Relaxed point defects in Ca2GeO4 (Pbam)

Each is one defect in a periodic cell, named by the atoms that it adds and removes. Nearby atoms may have rearranged, and its site needn't be the most stable one. Unless it was free, the lattice is the bulk crystal's, which may come from another functional.

One interstitial Ge atom (Ca24Ge13O48, charge +3, atomic moments summing to 0.7 μB), loosely relaxed in r2SCAN:
85
Lattice="5.6741 -9.3127 0 5.6741 9.3127 0 5.6741 0 9.3705" pbc="T T T"
O 4.086 -5.125 0.02
Ca 5.212 -2.969 0.019
O 6.907 0.468 0.021
Ca 6.183 2.982 0.026
O 7.315 5.13 0.016
O 7.332 -4.208 0.139
O 4.053 4.167 0.117
Ge 7.06 -8.516 1.563
O 7.623 -6.74 1.562
Ge 8.599 -4.526 1.561
O 3.504 -2.924 1.562
O 9.347 -2.82 1.562
O 6.328 -1.709 1.561
Ge 10.46 -0.532 1.563
Ge 5.693 0.013 1.563
O 10.92 1.312 1.563
O 5.038 1.726 1.561
O 7.91 2.934 1.561
Ge 8.535 4.669 1.561
O 6.27 7.787 1.562
O 9.728 -5.145 3.004
O 7.334 -4.208 2.987
Ca 5.212 -2.97 3.104
Ca 7.967 -1.793 3.131
O 4.486 -0.44 3.126
O 6.909 0.468 3.103
Ca 6.183 2.981 3.097
O 9.76 4.187 3.102
O 7.315 5.129 3.108
Ca 8.105 7.682 3.144
Ca 6.111 -6.236 3.212
Ca 10.958 -3.052 3.186
O 9.815 -0.534 3.179
Ca 8.945 1.676 3.178
Ca 3.445 1.797 3.191
O 12.766 0.569 3.452
Ge 5.705 0.006 4.581
O 7.832 -6.303 4.7
O 9.235 -2.981 4.678
O 6.371 -1.714 4.688
O 12.034 -1.648 4.688
O 5.063 1.738 4.699
O 10.689 1.681 4.699
O 7.858 2.975 4.687
Ge 8.532 4.676 4.654
O 9.214 6.374 4.678
Ge 8.538 -4.643 4.795
Ge 11.482 0.063 4.959
O 6.967 0.486 6.134
Ca 8.985 -7.622 6.23
Ca 8.123 -1.662 6.222
O 4.518 -0.439 6.183
Ca 6.14 3.023 6.207
O 9.757 4.2 6.231
O 7.318 5.158 6.228
Ca 10.934 6.363 6.221
O 9.758 -5.112 6.263
O 7.318 -4.153 6.265
Ca 10.934 -2.949 6.272
Ca 13.797 -1.661 6.271
O 10.19 -0.439 6.311
Ca 8.985 1.69 6.264
Ca 11.815 3.024 6.286
O 12.643 0.487 6.36
Ge 5.808 0.063 7.537
Ge 8.539 4.668 7.698
O 10.688 -7.633 7.796
Ge 8.533 -4.635 7.839
O 9.215 -2.938 7.815
O 12.045 -1.714 7.806
O 6.36 -1.648 7.806
O 10.738 1.738 7.795
O 7.831 3.01 7.794
O 13.532 2.976 7.806
O 9.234 6.331 7.815
Ge 11.379 0.006 7.912
O 7.092 0.569 9.044
Ca 11.784 -6.237 9.283
O 15.488 -0.534 9.318
Ca 14.618 1.676 9.316
Ca 9.118 1.798 9.304
Ca 10.957 6.261 9.308
Ca 13.642 -1.794 9.363
Ca 8.105 -1.631 9.35
O 10.161 -0.439 9.368

O in place of one Ca atom (Ca23Ge12O49, charge +2, atomic moments summing to 1.7 μB), loosely relaxed in r2SCAN:
84
Lattice="5.6741 -9.3127 0 5.6741 9.3127 0 5.6741 0 9.3705" pbc="T T T"
O 7.392 -4.175 0.001
Ca 5.318 -3.009 0.003
Ca 2.441 -1.761 0.015
Ca 8.112 -1.579 0.003
O 4.445 -0.502 0.005
O 6.872 0.492 0.02
Ca 8.894 1.63 0.049
Ca 6.082 2.93 -0.001
O 4.105 4.195 -0.001
O 7.398 5.079 0.034
Ca 5.27 6.281 0.018
O 3.602 -3.082 1.539
O 9.186 -2.932 1.534
Ge 5.623 -0.007 1.531
O 7.856 -6.3 1.559
Ge 8.582 -4.658 1.577
O 6.37 -1.688 1.566
Ge 11.385 -0.019 1.554
O 10.55 1.597 1.578
O 4.942 1.689 1.569
O 7.849 2.977 1.567
O 6.382 7.575 1.559
Ge 8.315 4.714 1.793
Ca 6.066 -6.322 2.928
O 9.745 -5.109 3.099
O 7.3 -4.156 3.104
Ca 10.87 -2.899 3.138
Ca 8.049 -1.668 3.134
O 4.459 -0.471 3.148
O 12.566 0.473 3.06
Ca 3.25 1.661 3.115
O 7.165 5.175 3.142
Ca 8.075 7.651 3.129
Ca 5.242 -2.969 3.163
O 10.131 -0.507 3.152
O 6.88 0.496 3.178
Ca 8.924 1.675 3.172
Ca 6.082 2.951 3.153
O 9.637 4.2 3.203
O 7.759 -6.346 4.62
Ge 8.509 -4.673 4.558
O 9.168 -2.962 4.693
O 6.348 -1.656 4.738
O 12.065 -1.677 4.692
Ge 5.704 0.049 4.669
Ge 11.344 0.007 4.678
O 4.965 1.713 4.74
O 10.64 1.696 4.656
O 7.777 2.985 4.727
O 9.185 6.379 4.698
Ge 8.534 4.658 4.799
Ca 8.899 -7.59 6.215
O 9.632 -5.139 6.15
O 7.175 -4.165 6.226
Ca 10.923 -2.967 6.224
O 12.55 0.492 6.233
Ca 8.936 1.644 6.247
Ca 11.749 2.942 6.193
Ca 8.089 -1.679 6.257
Ca 13.743 -1.644 6.272
O 10.131 -0.497 6.267
Ca 6.135 3.073 6.328
O 9.757 4.212 6.257
O 7.314 5.161 6.259
Ca 10.879 6.374 6.263
O 6.872 0.483 6.361
O 4.442 -0.361 6.459
Ge 8.348 -4.621 7.564
O 9.263 -3.088 7.839
O 6.424 -1.812 7.821
O 12.053 -1.694 7.825
Ge 11.307 -0.007 7.812
O 10.619 1.688 7.808
O 7.879 2.99 7.76
O 13.517 2.975 7.822
Ge 8.592 4.635 7.801
O 10.655 -7.477 7.911
Ge 5.749 -0.114 7.869
O 9.187 6.363 7.853
O 11.188 -6.5 8.946
O 10.395 -5.448 9.026
O 15.83 -0.468 9.316
O 6.89 0.356 9.352
Ca 8.793 1.713 9.36

O in place of one Ca atom (Ca23Ge12O49, charge -2), relaxed in r2SCAN:
84
Lattice="5.6741 -9.3127 0 5.6741 9.3127 0 5.6741 0 9.3705" pbc="T T T"
O 6.946 0.478 0.012
Ca 3.154 1.722 0.029
Ca 9.136 1.79 0
O 4.482 -0.491 0.056
O 4.174 -5.251 0.562
O 5.447 -4.925 1.243
Ge 11.652 0.039 1.168
Ge 8.48 -4.566 1.411
O 6.374 -1.723 1.529
O 5.018 1.704 1.532
O 6.332 7.584 1.498
O 7.996 -6.259 1.557
O 3.443 -2.997 1.594
O 9.289 -2.914 1.551
Ge 5.667 -0.016 1.578
O 7.78 2.979 1.61
O 10.509 1.307 1.68
Ge 8.575 4.592 1.908
O 7.279 -8.798 2.395
Ca 6.135 -6.459 2.794
Ca 5.259 -3.12 3.04
O 7.393 -4.156 3.058
Ca 10.911 -2.943 3.127
Ca 8.035 -1.758 3.109
O 4.47 -0.475 3.104
O 6.865 0.448 3.085
Ca 3.354 1.741 3.064
Ca 8.079 7.726 3.074
O 9.871 -5.123 3.22
Ca 8.91 1.563 3.224
Ca 6.114 2.96 3.188
O 7.249 5.121 3.183
O 9.662 4.108 3.364
O 9.712 -0.532 3.852
Ge 8.575 -4.724 4.528
O 7.776 -6.391 4.589
O 6.353 -1.744 4.608
Ge 5.662 -0.026 4.616
O 9.166 6.36 4.646
O 9.232 -3.019 4.699
O 12.043 -1.58 4.667
O 4.982 1.683 4.695
O 10.715 1.674 4.698
O 7.753 2.942 4.784
Ge 8.49 4.64 4.825
Ge 11.056 -0.084 5.015
O 7.215 -4.206 6.067
Ca 8.096 -1.659 6.12
O 4.447 -0.533 6.114
O 6.89 0.434 6.138
Ca 8.918 -7.666 6.187
O 9.664 -5.169 6.199
Ca 10.929 -3.033 6.24
Ca 13.74 -1.676 6.231
Ca 11.774 2.947 6.187
O 9.743 4.194 6.245
Ca 10.898 6.331 6.15
O 12.5 0.458 6.331
Ca 8.913 1.702 6.313
O 7.283 5.169 6.252
Ca 6.077 2.978 6.444
O 10.069 -0.492 6.541
Ge 8.277 -4.596 7.527
O 6.42 -1.763 7.649
Ge 5.672 -0.059 7.629
O 10.582 -7.718 7.698
O 9.26 6.398 7.719
O 9.264 -3.069 7.761
O 12.061 -1.715 7.825
O 13.542 2.948 7.771
O 7.882 3.009 7.798
Ge 8.566 4.682 7.847
O 10.651 1.715 7.857
Ge 11.37 0.008 7.964
O 6.996 0.344 9.028
O 12.88 5.139 9.001
O 15.912 -0.538 9.173
O 13.163 -3.978 9.282
Ca 8.121 -1.808 9.282
Ca 13.803 -1.637 9.339
O 9.811 4.251 9.32
Ca 10.938 6.345 9.267
Ca 10.986 -3.111 9.365
Ca 11.819 2.991 9.363

O in place of one Ca atom (Ca23Ge12O49, charge +3, atomic moments summing to 2.6 μB), loosely relaxed in r2SCAN:
84
Lattice="5.6741 -9.3127 0 5.6741 9.3127 0 5.6741 0 9.3705" pbc="T T T"
O 7.397 -4.179 0.024
Ca 5.328 -3.028 0.005
Ca 8.124 -1.57 0.007
O 4.445 -0.496 0.012
O 6.862 0.491 0.025
Ca 6.085 2.945 0.002
O 4.097 4.196 0.006
O 7.399 5.083 0.028
Ca 5.277 6.271 0.001
Ca 8.873 1.606 0.059
O 7.8 -6.274 1.527
O 3.608 -3.096 1.534
O 9.205 -2.916 1.539
Ge 5.615 -0.009 1.55
Ge 11.489 -0.05 1.465
O 6.399 7.545 1.55
Ge 8.576 -4.641 1.572
O 6.36 -1.691 1.56
O 4.94 1.692 1.569
O 7.852 2.975 1.568
O 10.468 1.437 1.704
Ge 8.31 4.714 1.793
Ca 6.044 -6.331 2.945
O 12.579 0.465 3.02
O 9.722 -5.117 3.091
O 7.302 -4.142 3.1
Ca 10.887 -2.956 3.116
Ca 8.01 -1.677 3.119
O 10.096 -0.436 3.087
Ca 3.246 1.673 3.108
O 7.167 5.167 3.145
Ca 8.082 7.645 3.127
Ca 5.234 -2.979 3.162
O 4.442 -0.472 3.151
O 6.871 0.495 3.175
Ca 8.848 1.722 3.23
Ca 6.058 2.959 3.153
O 9.628 4.187 3.211
O 7.746 -6.337 4.613
Ge 8.494 -4.659 4.56
Ge 5.682 0.045 4.65
O 9.185 -2.944 4.672
O 6.34 -1.655 4.734
O 12.023 -1.644 4.651
O 4.959 1.717 4.737
O 10.638 1.704 4.662
O 7.752 3.001 4.747
O 9.175 6.38 4.701
Ge 11.4 0.062 4.766
Ge 8.527 4.663 4.812
O 9.637 -5.134 6.147
Ca 8.91 -7.574 6.213
O 7.194 -4.159 6.21
Ca 10.925 -2.954 6.221
Ca 8.093 -1.672 6.242
O 12.581 0.507 6.217
Ca 11.747 2.966 6.205
Ca 13.74 -1.642 6.269
O 10.144 -0.479 6.27
Ca 8.933 1.654 6.271
Ca 6.129 3.077 6.329
O 9.751 4.215 6.26
O 7.307 5.176 6.272
Ca 10.882 6.37 6.258
O 4.444 -0.363 6.439
O 6.87 0.483 6.357
Ge 8.352 -4.62 7.562
O 9.281 -3.099 7.835
O 6.444 -1.821 7.81
O 12.057 -1.685 7.828
Ge 5.756 -0.133 7.823
O 10.634 1.691 7.813
O 7.877 2.99 7.763
O 13.525 2.977 7.826
Ge 8.586 4.637 7.809
O 10.66 -7.478 7.939
Ge 11.291 -0.013 7.857
O 9.181 6.367 7.856
O 11.256 -6.506 8.901
O 10.41 -5.524 9.132
O 15.877 -0.474 9.288
O 6.918 0.366 9.334
Ca 8.142 -1.783 9.366
Ca 8.816 1.724 9.365

O in place of one Ca atom (Ca23Ge12O49, charge +1, atomic moments summing to 0.9 μB), loosely relaxed in r2SCAN:
84
Lattice="5.6741 -9.3127 0 5.6741 9.3127 0 5.6741 0 9.3705" pbc="T T T"
O 7.393 -4.076 0
Ca 5.353 -3.056 0.003
Ca 2.454 -1.765 0.016
Ca 8.099 -1.68 0.004
O 4.437 -0.492 0.006
O 6.866 0.469 0.018
O 7.396 5.078 0.033
Ca 5.266 6.285 0.021
Ca 8.889 1.593 0.054
Ge 8.496 -4.629 1.491
O 3.61 -3.086 1.535
Ge 5.614 -0.011 1.528
Ge 11.39 -0.017 1.546
O 7.878 -6.315 1.589
O 9.225 -2.937 1.573
O 6.359 -1.686 1.576
O 10.547 1.596 1.572
O 4.957 1.692 1.565
O 7.849 2.968 1.564
O 6.39 7.58 1.556
Ge 8.32 4.708 1.799
Ca 6.079 -6.328 2.92
O 9.761 -5.113 3.147
O 7.295 -4.147 3.098
Ca 10.87 -2.916 3.136
Ca 8.059 -1.667 3.134
O 4.446 -0.469 3.149
O 12.568 0.47 3.056
Ca 3.257 1.687 3.112
O 7.161 5.173 3.123
Ca 8.068 7.649 3.125
Ca 5.244 -2.969 3.162
O 10.135 -0.501 3.154
O 6.897 0.499 3.193
Ca 8.929 1.683 3.17
Ca 6.077 2.959 3.16
O 9.638 4.196 3.191
Ge 8.538 -4.683 4.528
O 7.751 -6.338 4.629
O 9.161 -2.956 4.703
O 6.347 -1.655 4.739
O 12.065 -1.676 4.691
Ge 11.341 0.009 4.675
Ge 5.707 0.052 4.664
O 10.643 1.7 4.654
O 7.767 2.991 4.721
O 9.177 6.384 4.688
O 4.971 1.717 4.75
Ge 8.557 4.65 4.833
Ca 8.897 -7.587 6.213
O 9.639 -5.144 6.16
Ca 10.924 -2.959 6.225
O 12.555 0.495 6.218
Ca 11.745 2.951 6.191
O 9.765 4.196 6.216
O 7.168 -4.167 6.254
Ca 8.086 -1.679 6.256
Ca 13.749 -1.64 6.273
O 10.119 -0.488 6.267
Ca 8.937 1.672 6.256
Ca 6.14 3.069 6.337
O 7.304 5.174 6.267
Ca 10.882 6.345 6.255
O 6.871 0.476 6.365
O 4.454 -0.354 6.452
Ge 8.353 -4.629 7.558
O 9.272 -3.094 7.844
O 6.436 -1.821 7.819
O 12.039 -1.69 7.817
Ge 11.299 -0.007 7.814
O 10.626 1.694 7.815
O 7.883 3.006 7.751
O 13.517 2.962 7.825
O 9.239 6.373 7.807
O 10.65 -7.496 7.911
Ge 5.748 -0.125 7.876
Ge 8.504 4.693 7.894
O 11.184 -6.5 8.931
O 10.374 -5.478 9.017
O 15.824 -0.488 9.312
O 6.888 0.359 9.346
Ca 8.783 1.739 9.367
Ca 11.757 2.943 9.369
O 9.765 4.202 9.364

O in place of one Ca atom (Ca23Ge12O49, charge -1, atomic moments summing to 0.9 μB), loosely relaxed in r2SCAN:
84
Lattice="5.6741 -9.3127 0 5.6741 9.3127 0 5.6741 0 9.3705" pbc="T T T"
Ca 5.335 -3.015 0.003
O 4.095 -5.263 0.233
O 5.404 -5.451 0.507
Ge 8.53 -4.627 1.47
O 6.391 -1.704 1.548
Ge 5.668 -0.006 1.539
Ge 11.415 -0.027 1.496
O 4.968 1.688 1.548
O 7.935 -6.317 1.581
O 3.568 -3.001 1.562
O 9.264 -2.939 1.562
O 10.551 1.541 1.611
O 7.804 2.956 1.581
O 6.402 7.567 1.561
Ge 8.439 4.668 1.745
Ca 6.085 -6.328 2.843
O 7.334 -4.151 3.08
Ca 5.262 -2.996 3.122
Ca 10.908 -2.946 3.13
Ca 8.085 -1.686 3.111
O 4.467 -0.486 3.096
O 12.582 0.448 3.068
O 6.877 0.468 3.123
Ca 3.278 1.675 3.106
O 7.239 5.145 3.114
Ca 8.09 7.642 3.122
O 9.792 -5.11 3.157
O 10.116 -0.545 3.235
Ca 8.919 1.643 3.151
Ca 6.096 2.956 3.175
O 9.674 4.171 3.185
Ge 8.552 -4.685 4.538
O 7.772 -6.34 4.612
O 10.655 1.695 4.641
O 9.193 -2.968 4.695
O 6.403 -1.704 4.659
O 12.076 -1.705 4.69
Ge 5.662 -0.013 4.692
Ge 11.329 -0.016 4.651
O 4.981 1.696 4.704
O 7.77 2.969 4.734
O 9.192 6.354 4.659
Ge 8.54 4.634 4.784
O 4.454 -0.529 6.144
Ca 8.933 -7.654 6.204
O 9.665 -5.14 6.2
O 7.196 -4.159 6.224
Ca 10.932 -2.987 6.226
Ca 8.09 -1.665 6.226
Ca 13.753 -1.676 6.238
O 12.556 0.472 6.225
Ca 8.953 1.68 6.242
Ca 11.765 2.948 6.165
O 9.775 4.204 6.195
Ca 10.896 6.38 6.214
O 10.135 -0.49 6.269
O 6.915 0.456 6.266
O 7.312 5.159 6.264
Ca 6.096 2.969 6.475
Ge 8.345 -4.618 7.587
O 10.574 -7.731 7.756
O 9.266 -3.054 7.816
O 6.412 -1.735 7.78
O 12.061 -1.707 7.806
Ge 5.722 -0.02 7.83
Ge 11.339 -0.007 7.808
O 10.645 1.693 7.799
O 7.921 2.994 7.764
O 13.503 2.959 7.778
Ge 8.535 4.682 7.84
O 9.258 6.378 7.778
O 13.127 -4.031 9.341
O 15.853 -0.542 9.344
O 13.045 5.095 9.31
Ca 10.952 6.317 9.349
Ca 8.122 -1.743 9.358
Ca 13.799 -1.657 9.357
O 10.144 -0.5 9.358
O 6.923 0.348 9.36
O 12.584 0.478 9.357
Ca 8.809 1.738 9.356
Ca 14.721 1.684 9.357
Ca 11.797 2.926 9.361
O 9.802 4.214 9.353

O in place of one Ge atom (Ca24Ge11O49, charge +2, atomic moments summing to 3.4 μB), loosely relaxed in r2SCAN:
84
Lattice="5.6741 -9.3127 0 5.6741 9.3127 0 5.6741 0 9.3705" pbc="T T T"
O 4.074 -5.176 0.005
O 7.297 -4.208 0.012
Ca 5.241 -3.032 0.009
Ca 8.048 -1.736 0.001
Ca 3.31 1.721 0.021
Ca 6.115 3.002 0.018
O 4.035 4.164 0.015
O 4.456 -0.46 0.067
O 6.889 0.448 0.088
Ge 8.498 -4.672 1.533
O 3.527 -2.962 1.549
O 7.838 2.942 1.546
Ge 8.512 4.653 1.54
O 6.526 7.411 1.54
O 7.759 -6.39 1.576
O 9.234 -2.969 1.556
O 6.353 -1.733 1.563
Ge 5.69 -0.006 1.607
O 10.603 1.552 1.619
O 5.014 1.717 1.567
O 10.931 0.198 1.846
O 10.029 -0.363 2.67
O 9.704 -5.145 3.136
O 7.303 -4.191 3.116
Ca 5.224 -3.012 3.108
Ca 10.932 -3.025 3.106
Ca 8.006 -1.758 3.09
O 4.483 -0.453 3.086
O 6.923 0.448 3.117
Ca 3.368 1.759 3.12
Ca 6.111 3.013 3.11
O 9.734 4.149 3.119
O 7.297 5.128 3.108
Ca 8.15 7.67 3.138
Ca 6.111 -6.296 3.16
Ca 8.846 1.753 3.181
O 12.942 0.546 3.922
O 9.243 -2.915 4.647
O 6.37 -1.728 4.642
O 11.991 -1.571 4.639
Ge 5.693 -0.005 4.625
O 7.752 -6.366 4.69
Ge 8.52 -4.633 4.676
O 10.632 1.606 4.686
O 5.013 1.715 4.653
O 7.793 2.977 4.702
Ge 8.501 4.667 4.703
O 9.196 6.359 4.668
Ge 11.524 0.106 5.151
O 4.473 -0.48 6.123
O 6.895 0.455 6.138
Ca 8.951 -7.645 6.185
O 9.709 -5.123 6.191
O 7.308 -4.186 6.192
Ca 8.079 -1.69 6.212
Ca 6.081 3.007 6.221
O 9.71 4.175 6.234
O 7.287 5.157 6.227
Ca 10.921 6.325 6.204
Ca 10.915 -2.964 6.25
Ca 13.786 -1.691 6.275
Ca 8.915 1.673 6.294
Ca 11.756 3.035 6.298
O 10.169 -0.465 6.354
O 12.618 0.487 6.573
Ge 5.665 -0.016 7.63
O 10.633 -7.597 7.733
O 6.389 -1.738 7.721
Ge 8.53 -4.672 7.799
O 9.229 -2.985 7.79
O 12.03 -1.724 7.843
O 7.792 2.964 7.797
O 13.483 2.965 7.794
Ge 8.5 4.65 7.806
O 9.207 6.33 7.786
O 10.648 1.705 7.851
Ge 11.347 -0.008 8.016
O 15.688 -0.538 8.922
O 7.001 0.515 8.936
Ca 11.791 -6.408 9.321
Ca 8.101 -1.655 9.286
Ca 14.585 1.623 9.282
Ca 10.909 6.366 9.308
O 12.984 5.122 9.364

O in place of one Ge atom (Ca24Ge11O49, charge -2), loosely relaxed in r2SCAN:
84
Lattice="5.6741 -9.3127 0 5.6741 9.3127 0 5.6741 0 9.3705" pbc="T T T"
O 4.101 -5.185 0.024
O 7.295 -4.214 0.015
Ca 5.234 -3.021 0.008
Ca 2.326 -1.626 0.004
O 4.462 -0.471 0.032
O 6.868 0.465 0.044
Ca 6.126 2.987 0.006
O 4.054 4.186 0.03
Ge 8.51 -4.656 1.549
O 6.376 -1.726 1.543
Ge 8.533 4.644 1.547
O 7.793 -6.383 1.57
O 3.553 -2.98 1.556
O 9.208 -2.937 1.558
Ge 5.678 -0.005 1.561
O 4.993 1.722 1.551
O 7.833 2.937 1.556
O 6.492 7.339 1.568
O 10.543 1.549 1.689
O 10.727 0.06 1.962
O 4.494 -0.462 3.044
O 9.73 -5.109 3.108
O 7.299 -4.189 3.101
Ca 5.223 -2.994 3.103
Ca 10.978 -2.955 3.098
Ca 8.054 -1.699 3.089
O 6.921 0.465 3.062
Ca 3.323 1.725 3.136
Ca 6.113 3.003 3.103
O 9.76 4.14 3.122
Ca 8.027 7.711 3.11
Ca 6.148 -6.417 3.175
Ca 8.889 1.732 3.216
O 7.325 5.073 3.161
O 10.115 -0.348 3.253
O 12.9 0.547 3.759
O 6.398 -1.739 4.614
Ge 5.695 -0.002 4.619
O 5.007 1.742 4.624
O 7.818 -6.292 4.711
Ge 8.523 -4.615 4.689
O 9.219 -2.913 4.666
O 7.808 2.96 4.719
Ge 8.501 4.668 4.695
O 9.201 6.364 4.667
O 12.026 -1.701 4.759
O 10.656 1.713 4.78
Ge 11.537 0.079 4.886
O 4.481 -0.467 6.011
O 6.909 0.461 6.036
Ca 8.943 -7.679 6.178
O 9.738 -5.087 6.223
O 7.302 -4.165 6.25
Ca 8.074 -1.659 6.244
Ca 6.094 3.005 6.217
O 9.733 4.185 6.232
O 7.287 5.139 6.233
Ca 10.915 6.342 6.203
Ca 10.912 -2.959 6.262
Ca 13.801 -1.644 6.278
O 10.152 -0.458 6.324
Ca 8.917 1.647 6.309
Ca 11.781 3.016 6.291
O 12.572 0.479 6.47
O 10.646 -7.557 7.697
O 6.36 -1.738 7.707
Ge 5.662 0 7.73
Ge 8.517 -4.663 7.812
O 9.215 -2.963 7.823
O 12.035 -1.727 7.841
O 10.644 1.722 7.85
O 13.515 2.936 7.789
O 7.806 2.985 7.799
Ge 8.505 4.655 7.809
O 9.208 6.318 7.785
Ge 11.335 -0.008 7.895
O 15.52 -0.485 8.722
O 7.072 0.52 8.844
Ca 13.746 -1.703 9.338
Ca 14.624 1.578 9.311
O 13.001 5.074 9.326
Ca 11.804 -6.519 9.355
Ca 8.952 1.676 9.368
Ca 10.926 6.445 9.367

O in place of one Ge atom (Ca24Ge11O49, charge -4), loosely relaxed in r2SCAN:
84
Lattice="5.6741 -9.3127 0 5.6741 9.3127 0 5.6741 0 9.3705" pbc="T T T"
O 7.298 -4.253 0.021
Ca 5.216 -3.023 0.004
Ca 6.134 2.976 0.005
O 4.073 4.184 0.019
Ca 5.249 6.452 0.006
O 4.484 -0.493 0.062
O 6.903 0.445 0.068
O 10.925 1.176 1.526
O 7.862 -6.43 1.56
Ge 8.521 -4.691 1.561
O 3.533 -2.979 1.558
O 9.197 -2.962 1.56
O 6.378 -1.758 1.56
Ge 5.692 -0.028 1.559
O 4.997 1.7 1.56
O 10.347 2.548 1.577
O 7.789 2.96 1.561
Ge 8.476 4.659 1.56
O 6.469 7.408 1.559
Ca 6.194 -6.565 3.148
O 9.748 -5.128 3.101
O 7.298 -4.255 3.102
Ca 5.216 -3.024 3.115
Ca 10.923 -2.859 3.112
Ca 8.077 -1.717 3.133
O 4.484 -0.491 3.058
O 6.901 0.444 3.051
Ca 3.315 1.644 3.138
Ca 9.028 1.582 3.135
Ca 6.131 2.98 3.115
Ca 7.999 7.682 3.127
O 9.709 4.242 3.226
O 7.274 5.097 3.16
O 9.874 -0.524 3.75
O 12.844 0.471 3.767
O 6.381 -1.768 4.622
Ge 5.69 -0.026 4.611
O 4.991 1.716 4.628
O 7.855 -6.363 4.718
Ge 8.529 -4.683 4.689
O 9.201 -3.006 4.703
O 7.842 2.915 4.683
Ge 8.514 4.649 4.674
O 9.176 6.381 4.704
O 12.041 -1.771 4.806
Ge 11.349 -0.034 4.779
O 10.672 1.721 4.793
O 4.477 -0.485 6.02
O 6.904 0.448 6.009
Ca 8.939 -7.712 6.22
O 9.75 -5.134 6.238
Ca 8.108 -1.634 6.202
Ca 6.123 2.961 6.206
O 7.288 5.086 6.237
Ca 10.913 6.307 6.205
O 7.289 -4.227 6.253
Ca 10.913 -3.005 6.283
Ca 13.783 -1.635 6.289
Ca 8.938 1.602 6.273
Ca 11.797 2.961 6.284
O 9.748 4.178 6.252
O 10.154 -0.485 6.468
O 12.574 0.448 6.478
O 10.674 -7.594 7.697
O 6.366 -1.776 7.682
Ge 5.678 -0.037 7.708
Ge 8.515 -4.666 7.817
O 9.177 -2.934 7.786
O 13.518 2.913 7.808
O 7.85 2.95 7.776
Ge 8.527 4.628 7.801
O 9.201 6.306 7.787
O 12.055 -1.768 7.867
Ge 11.364 -0.027 7.881
O 10.664 1.715 7.862
O 15.545 -0.526 8.728
O 7.174 0.468 8.716
Ca 11.857 -6.556 9.348
O 9.713 -5.075 9.262
O 12.949 5.094 9.332
Ca 13.752 -1.718 9.357
Ca 7.998 -1.632 9.36
Ca 8.986 1.644 9.354
Ca 14.711 1.581 9.365

O in place of one Ge atom (Ca24Ge11O49, charge +1, atomic moments summing to 2.5 μB), loosely relaxed in r2SCAN:
84
Lattice="5.6741 -9.3127 0 5.6741 9.3127 0 5.6741 0 9.3705" pbc="T T T"
O 4.075 -5.163 0.024
O 7.301 -4.215 0.005
Ca 5.248 -3.021 0.02
O 4.445 -0.453 0.047
Ca 3.34 1.74 0.03
Ca 6.128 3.001 0.02
O 4.042 4.162 0.011
O 7.302 5.13 0.012
O 6.874 0.457 0.063
O 7.77 -6.385 1.569
Ge 8.5 -4.665 1.561
O 3.521 -2.954 1.565
O 9.234 -2.963 1.555
O 6.357 -1.726 1.558
Ge 5.685 -0.004 1.587
O 10.6 1.554 1.602
O 5.008 1.715 1.576
O 7.837 2.939 1.551
Ge 8.517 4.653 1.552
O 6.519 7.407 1.555
O 10.881 0.174 1.784
O 9.998 -0.358 2.662
O 9.719 -5.128 3.121
O 7.299 -4.177 3.098
Ca 5.214 -3.013 3.113
Ca 10.937 -3.033 3.128
Ca 8.008 -1.756 3.085
O 4.5 -0.46 3.086
O 6.926 0.451 3.117
Ca 3.32 1.739 3.148
Ca 6.102 2.998 3.113
O 9.747 4.137 3.121
O 7.305 5.102 3.12
Ca 6.153 -6.389 3.18
Ca 8.863 1.756 3.179
Ca 8.101 7.729 3.178
O 12.88 0.523 3.724
Ge 5.687 -0.007 4.613
O 7.792 -6.289 4.717
Ge 8.513 -4.618 4.694
O 9.223 -2.914 4.661
O 6.38 -1.726 4.651
O 11.978 -1.684 4.71
O 10.635 1.597 4.691
O 5.008 1.716 4.657
O 7.8 2.963 4.707
Ge 8.508 4.655 4.702
O 9.199 6.348 4.681
Ge 11.626 0.087 5.001
O 4.46 -0.482 6.099
Ca 8.946 -7.625 6.188
O 9.725 -5.094 6.232
Ca 8.085 -1.668 6.233
O 6.878 0.458 6.164
Ca 6.091 2.999 6.225
O 9.719 4.159 6.239
Ca 10.929 6.324 6.216
O 7.312 -4.152 6.257
Ca 10.914 -2.964 6.273
Ca 13.774 -1.711 6.286
Ca 8.941 1.648 6.286
Ca 11.766 3.023 6.288
O 7.297 5.126 6.253
O 10.195 -0.457 6.356
O 12.637 0.479 6.508
Ge 5.594 -0.028 7.622
O 10.63 -7.582 7.732
O 6.385 -1.716 7.747
Ge 8.521 -4.653 7.794
O 9.224 -2.964 7.821
O 10.663 1.719 7.843
O 7.797 2.935 7.805
O 13.487 2.971 7.802
Ge 8.507 4.637 7.81
O 9.212 6.315 7.786
O 12.039 -1.727 7.852
Ge 11.335 -0.013 7.946
O 15.643 -0.513 8.903
O 7 0.561 8.915
Ca 11.783 -6.375 9.332
Ca 8.109 -1.665 9.314
Ca 14.584 1.609 9.287
Ca 10.899 6.38 9.32
Ca 13.739 -1.717 9.361
